Relaxed structures from a DFT study of Sc on Hf's site next to interstitial H in HfO2 (P21/c)

They can include metastable forms, forms that only their symmetry keeps from distorting, and reference structures, such as a clean host or a free molecule. Many lattices were held, and may come from another functional. Learned potentials proposed many of the starting structures, and made any amorphous part.

A supercell with the defect (1 H, 31 Hf, 64 O and 1 Sc atoms), relaxed in r2SCAN:
97
Lattice="1.7293 0 -10.4475 9.3624 0 5.2101 -5.1136 -10.3633 0.0068" pbc="T T T"
O -1.319 -8.637 -9.632
Hf 0.411 -2.402 -9.371
Hf -2.503 -10.148 -8.927
O 4.343 -0.859 -8.66
O -0.779 -6.03 -8.637
O 1.046 -9.012 -7.948
O 1.042 -3.849 -7.939
O 1.542 -6.509 -7.736
O 1.545 -1.344 -7.734
O -1.766 -9.507 -7.026
O 3.36 -4.316 -7.03
Hf 5.076 -5.396 -6.761
Hf 5.071 -0.198 -6.763
Hf -0.029 -5.401 -6.744
Hf 2.177 -7.986 -6.316
Hf 2.185 -2.807 -6.312
Hf 7.241 -2.742 -6.283
O 3.919 -6.918 -6.055
O -1.197 -6.926 -6.042
O 3.918 -1.727 -6.041
O 0.62 -9.115 -5.333
O 5.729 -9.105 -5.343
O 0.613 -3.925 -5.331
O 5.714 -3.922 -5.332
O 1.111 -6.434 -5.133
O 6.229 -6.418 -5.125
O 1.114 -1.256 -5.118
O 6.226 -1.26 -5.121
O -2.189 -8.636 -4.408
O 2.922 -8.62 -4.409
O 2.923 -3.446 -4.412
O 8.015 -3.439 -4.403
Hf 4.655 -7.553 -4.15
Hf -0.463 -7.544 -4.13
Hf -0.452 -2.374 -4.122
Hf 4.638 -2.375 -4.133
Hf -3.362 -10.145 -3.695
Hf 1.76 -10.138 -3.693
Hf 1.75 -4.969 -3.703
Hf 6.85 -4.959 -3.678
O 8.604 -0.86 -3.459
O -1.617 -6.033 -3.437
O 3.5 -6.024 -3.447
O 3.48 -0.858 -3.428
O 0.18 -9.036 -2.719
O 5.294 -9.03 -2.733
O 0.21 -3.832 -2.723
O 5.29 -3.839 -2.715
O 0.744 -6.551 -2.539
O 5.791 -6.522 -2.509
O 0.679 -1.33 -2.501
O 5.794 -1.341 -2.505
O -2.614 -9.501 -1.796
O 2.495 -9.52 -1.8
O 2.494 -4.333 -1.795
O 7.59 -4.331 -1.77
Sc -0.729 -5.431 -1.543
Hf 4.214 -5.402 -1.536
Hf 4.224 -0.218 -1.529
Hf 9.337 -0.228 -1.545
Hf 1.322 -7.992 -1.092
Hf 6.435 -7.996 -1.097
Hf 1.319 -2.817 -1.083
Hf 6.431 -2.8 -1.076
O -2.096 -6.856 -0.794
O 3.067 -6.932 -0.826
O 3.056 -1.736 -0.818
O 8.167 -1.747 -0.821
O -0.251 -9.11 -0.11
O 4.864 -9.115 -0.119
O -0.216 -3.926 -0.085
O 4.873 -3.94 -0.112
O 0.289 -6.469 0.113
O 5.364 -6.444 0.099
O 0.231 -1.251 0.1
O 5.363 -1.255 0.11
O 2.066 -8.635 0.817
O 2.085 -3.456 0.816
O 7.155 -3.431 0.882
Hf 3.785 -7.565 1.08
Hf -1.326 -7.526 1.066
Hf 3.793 -2.375 1.083
Hf 0.886 -10.136 1.526
Hf 0.886 -4.967 1.51
Hf 6.012 -5.009 1.483
O 2.635 -6.031 1.785
O 7.738 -0.843 1.78
O 4.432 -9.028 2.498
O 4.483 -3.831 2.511
O 4.938 -6.512 2.715
O 4.916 -1.315 2.721
O 1.619 -9.517 3.437
O 6.67 -4.473 3.561
Hf 8.467 -0.22 3.68
Hf 5.586 -7.997 4.135
H 6.439 -5.281 4.073
O 7.305 -1.794 4.351

A supercell with the defect (1 H, 31 Hf, 64 O and 1 Sc atoms), relaxed in HSE06:
97
Lattice="1.7293 0 -10.4475 9.3624 0 5.2101 -5.1136 -10.3633 0.0068" pbc="T T T"
O -1.306 -8.656 -9.652
Hf 0.407 -2.402 -9.37
Hf -2.499 -10.147 -8.928
O -0.79 -6.048 -8.617
O 4.331 -0.878 -8.641
O 1.057 -9.014 -7.956
O 1.053 -3.851 -7.947
O 1.532 -6.506 -7.729
O 1.534 -1.341 -7.726
O 3.373 -4.297 -7.05
O -1.753 -9.487 -7.046
Hf 5.071 -5.397 -6.76
Hf 5.066 -0.198 -6.763
Hf -0.032 -5.402 -6.744
Hf 2.181 -7.987 -6.317
Hf 2.19 -2.808 -6.312
Hf 7.24 -2.74 -6.279
O -1.208 -6.908 -6.023
O 3.906 -6.899 -6.035
O 3.906 -1.707 -6.02
O 5.741 -9.103 -5.351
O 0.632 -9.115 -5.342
O 0.625 -3.923 -5.339
O 5.722 -3.919 -5.339
O 1.099 -6.436 -5.126
O 6.216 -6.419 -5.116
O 1.103 -1.258 -5.11
O 6.217 -1.265 -5.113
O -2.176 -8.657 -4.429
O 2.934 -8.638 -4.429
O 2.936 -3.465 -4.432
O 8.024 -3.454 -4.417
Hf 4.651 -7.553 -4.15
Hf -0.468 -7.543 -4.13
Hf -0.455 -2.373 -4.122
Hf 4.633 -2.375 -4.131
Hf -3.357 -10.144 -3.695
Hf 1.765 -10.137 -3.693
Hf 1.754 -4.969 -3.704
Hf 6.855 -4.959 -3.677
O -1.629 -6.052 -3.421
O 3.489 -6.043 -3.428
O 3.467 -0.878 -3.408
O 8.593 -0.877 -3.441
O 0.191 -9.039 -2.727
O 5.305 -9.032 -2.741
O 0.22 -3.834 -2.73
O 5.301 -3.841 -2.722
O 0.736 -6.549 -2.533
O 5.78 -6.519 -2.5
O 0.668 -1.329 -2.493
O 5.783 -1.339 -2.496
O -2.602 -9.481 -1.816
O 2.507 -9.501 -1.819
O 2.506 -4.314 -1.815
O 7.601 -4.314 -1.787
Sc -0.732 -5.431 -1.543
Hf 4.21 -5.403 -1.536
Hf 4.22 -0.218 -1.529
Hf 9.333 -0.229 -1.545
Hf 1.326 -7.992 -1.093
Hf 6.439 -7.997 -1.098
Hf 1.324 -2.817 -1.083
Hf 6.435 -2.801 -1.075
O 3.055 -6.913 -0.807
O -2.111 -6.839 -0.774
O 3.044 -1.717 -0.797
O 8.156 -1.729 -0.803
O -0.239 -9.109 -0.119
O 4.876 -9.113 -0.128
O -0.204 -3.923 -0.091
O 4.885 -3.94 -0.12
O 0.278 -6.471 0.119
O 5.353 -6.447 0.108
O 0.22 -1.252 0.108
O 5.352 -1.258 0.119
O 2.079 -8.655 0.796
O 2.099 -3.477 0.795
O 7.165 -3.448 0.866
Hf 3.78 -7.565 1.08
Hf -1.331 -7.525 1.065
Hf 3.789 -2.374 1.084
Hf 0.891 -10.136 1.525
Hf 0.89 -4.966 1.51
Hf 6.014 -5.011 1.481
O 2.622 -6.051 1.805
O 7.726 -0.862 1.799
O 4.443 -9.03 2.489
O 4.494 -3.831 2.503
O 4.928 -6.509 2.723
O 4.905 -1.312 2.731
O 1.631 -9.498 3.417
O 6.675 -4.464 3.55
Hf 8.464 -0.221 3.68
Hf 5.591 -7.997 4.135
H 6.439 -5.268 4.061
O 7.294 -1.776 4.371

A supercell with the defect (1 H, 31 Hf, 64 O and 1 Sc atoms), relaxed in PBEsol:
97
Lattice="1.7293 0 -10.4475 9.3624 0 5.2101 -5.1136 -10.3633 0.0068" pbc="T T T"
O -1.313 -8.638 -9.639
Hf 0.414 -2.396 -9.369
Hf -2.503 -10.142 -8.927
O 4.342 -0.859 -8.657
O -0.784 -6.032 -8.631
O 1.046 -9.01 -7.947
O 1.043 -3.848 -7.938
O 1.54 -6.509 -7.739
O 1.545 -1.344 -7.736
O -1.76 -9.504 -7.03
O 3.363 -4.315 -7.033
Hf 5.078 -5.401 -6.76
Hf 5.075 -0.205 -6.762
Hf -0.027 -5.405 -6.743
Hf 2.174 -7.991 -6.317
Hf 2.183 -2.811 -6.313
Hf 7.243 -2.757 -6.284
O 3.914 -6.917 -6.052
O -1.2 -6.923 -6.038
O 3.915 -1.725 -6.038
O 0.62 -9.117 -5.331
O 5.729 -9.105 -5.341
O 0.614 -3.925 -5.33
O 5.713 -3.924 -5.33
O 1.11 -6.433 -5.134
O 6.224 -6.419 -5.125
O 1.114 -1.254 -5.119
O 6.227 -1.262 -5.124
O -2.186 -8.637 -4.411
O 2.924 -8.621 -4.411
O 2.926 -3.446 -4.414
O 8.018 -3.438 -4.402
Hf -0.462 -7.537 -4.128
Hf 4.656 -7.548 -4.148
Hf -0.45 -2.368 -4.122
Hf 4.641 -2.369 -4.132
Hf -3.364 -10.139 -3.695
Hf 1.758 -10.134 -3.695
Hf 1.748 -4.963 -3.704
Hf 6.848 -4.954 -3.68
O 8.602 -0.86 -3.457
O -1.618 -6.033 -3.43
O 3.497 -6.024 -3.443
O 3.477 -0.859 -3.425
O 0.182 -9.034 -2.718
O 5.295 -9.029 -2.731
O 0.209 -3.832 -2.721
O 5.291 -3.837 -2.712
O 0.744 -6.549 -2.538
O 5.79 -6.522 -2.51
O 0.679 -1.33 -2.503
O 5.793 -1.341 -2.507
O -2.608 -9.492 -1.801
O 2.498 -9.518 -1.802
O 2.496 -4.331 -1.797
O 7.592 -4.33 -1.774
Sc -0.721 -5.428 -1.544
Hf 4.216 -5.406 -1.534
Hf 4.226 -0.221 -1.529
Hf 9.339 -0.232 -1.545
Hf 1.32 -7.996 -1.093
Hf 6.433 -8 -1.097
Hf 1.318 -2.819 -1.083
Hf 6.429 -2.805 -1.076
O 3.063 -6.93 -0.824
O -2.115 -6.829 -0.788
O 3.053 -1.732 -0.815
O 8.165 -1.745 -0.819
O -0.254 -9.106 -0.11
O 4.865 -9.115 -0.118
O -0.215 -3.926 -0.085
O 4.873 -3.939 -0.11
O 0.282 -6.466 0.107
O 5.363 -6.443 0.099
O 5.363 -1.252 0.107
O 0.232 -1.249 0.099
O 2.068 -8.636 0.814
O 2.087 -3.456 0.813
O 7.158 -3.433 0.877
Hf 3.786 -7.559 1.08
Hf -1.326 -7.518 1.066
Hf 3.796 -2.37 1.084
Hf 0.883 -10.131 1.525
Hf 0.884 -4.961 1.509
Hf 6.01 -5.004 1.486
O 2.63 -6.032 1.786
O 7.734 -0.845 1.782
O 4.431 -9.029 2.5
O 4.482 -3.831 2.511
O 4.933 -6.517 2.712
O 4.918 -1.318 2.719
O 1.62 -9.517 3.435
O 6.662 -4.488 3.562
Hf 8.467 -0.226 3.681
Hf 5.579 -8.001 4.134
H 6.479 -5.343 4.069
O 7.304 -1.795 4.354

A supercell with the defect (1 H, 31 Hf, 64 O and 1 Sc atoms), relaxed in RPBE:
97
Lattice="1.7293 0 -10.4475 9.3624 0 5.2101 -5.1136 -10.3633 0.0068" pbc="T T T"
O -1.342 -8.6 -9.597
Hf 0.415 -2.403 -9.372
Hf -2.506 -10.148 -8.926
O -0.758 -5.993 -8.67
O 4.368 -0.821 -8.696
O 1.03 -9.007 -7.938
O 1.027 -3.845 -7.93
O 1.557 -6.513 -7.746
O 1.559 -1.349 -7.746
O -1.79 -9.546 -6.989
O 3.337 -4.354 -6.994
Hf 5.08 -5.396 -6.763
Hf 5.076 -0.198 -6.764
Hf -0.027 -5.4 -6.745
Hf 2.173 -7.985 -6.315
Hf 2.182 -2.807 -6.312
Hf 7.244 -2.746 -6.285
O -1.173 -6.962 -6.077
O 3.943 -6.956 -6.092
O 3.943 -1.765 -6.078
O 0.604 -9.117 -5.322
O 5.714 -9.11 -5.333
O 0.599 -3.929 -5.322
O 5.702 -3.927 -5.323
O 1.126 -6.429 -5.142
O 6.245 -6.413 -5.136
O 1.128 -1.251 -5.128
O 6.24 -1.252 -5.132
O -2.214 -8.598 -4.372
O 2.899 -8.582 -4.373
O 2.9 -3.409 -4.376
O 7.993 -3.4 -4.366
Hf 4.659 -7.552 -4.151
Hf -0.461 -7.542 -4.13
Hf -0.45 -2.375 -4.122
Hf 4.642 -2.373 -4.135
Hf -3.367 -10.145 -3.694
Hf 1.758 -10.137 -3.693
Hf 1.746 -4.967 -3.702
Hf 6.845 -4.957 -3.677
O -1.592 -5.994 -3.469
O 3.523 -5.987 -3.482
O 3.504 -0.82 -3.465
O 8.628 -0.823 -3.497
O 0.165 -9.029 -2.709
O 5.279 -9.025 -2.723
O 0.193 -3.83 -2.713
O 5.275 -3.833 -2.704
O 0.756 -6.553 -2.545
O 5.805 -6.526 -2.52
O 0.694 -1.335 -2.511
O 5.81 -1.344 -2.517
O 2.472 -9.556 -1.764
O -2.636 -9.536 -1.761
O 2.469 -4.37 -1.758
O 7.565 -4.368 -1.735
Sc -0.723 -5.428 -1.544
Hf 4.217 -5.402 -1.536
Hf 4.228 -0.218 -1.53
Hf 9.34 -0.228 -1.547
Hf 1.319 -7.992 -1.091
Hf 6.431 -7.996 -1.096
Hf 1.314 -2.816 -1.083
Hf 6.427 -2.8 -1.076
O 3.09 -6.969 -0.861
O 3.08 -1.773 -0.853
O 8.189 -1.781 -0.856
O -2.075 -6.882 -0.829
O -0.268 -9.111 -0.101
O 4.849 -9.12 -0.109
O -0.233 -3.934 -0.08
O 4.857 -3.943 -0.101
O 0.301 -6.462 0.101
O 5.379 -6.439 0.087
O 0.246 -1.248 0.09
O 5.378 -1.248 0.099
O 2.043 -8.598 0.854
O 2.058 -3.416 0.854
O 7.131 -3.395 0.914
Hf 3.79 -7.564 1.079
Hf -1.323 -7.524 1.064
Hf 3.797 -2.376 1.083
Hf 0.882 -10.135 1.527
Hf 0.882 -4.967 1.51
Hf 6.012 -5.007 1.484
O 2.66 -5.992 1.748
O 7.76 -0.807 1.745
O 4.416 -9.025 2.51
O 4.472 -3.831 2.522
O 4.954 -6.519 2.703
O 4.932 -1.321 2.709
O 1.592 -9.557 3.475
O 6.662 -4.498 3.593
Hf 8.468 -0.221 3.68
Hf 5.582 -7.999 4.136
H 6.435 -5.326 4.088
O 7.331 -1.835 4.312
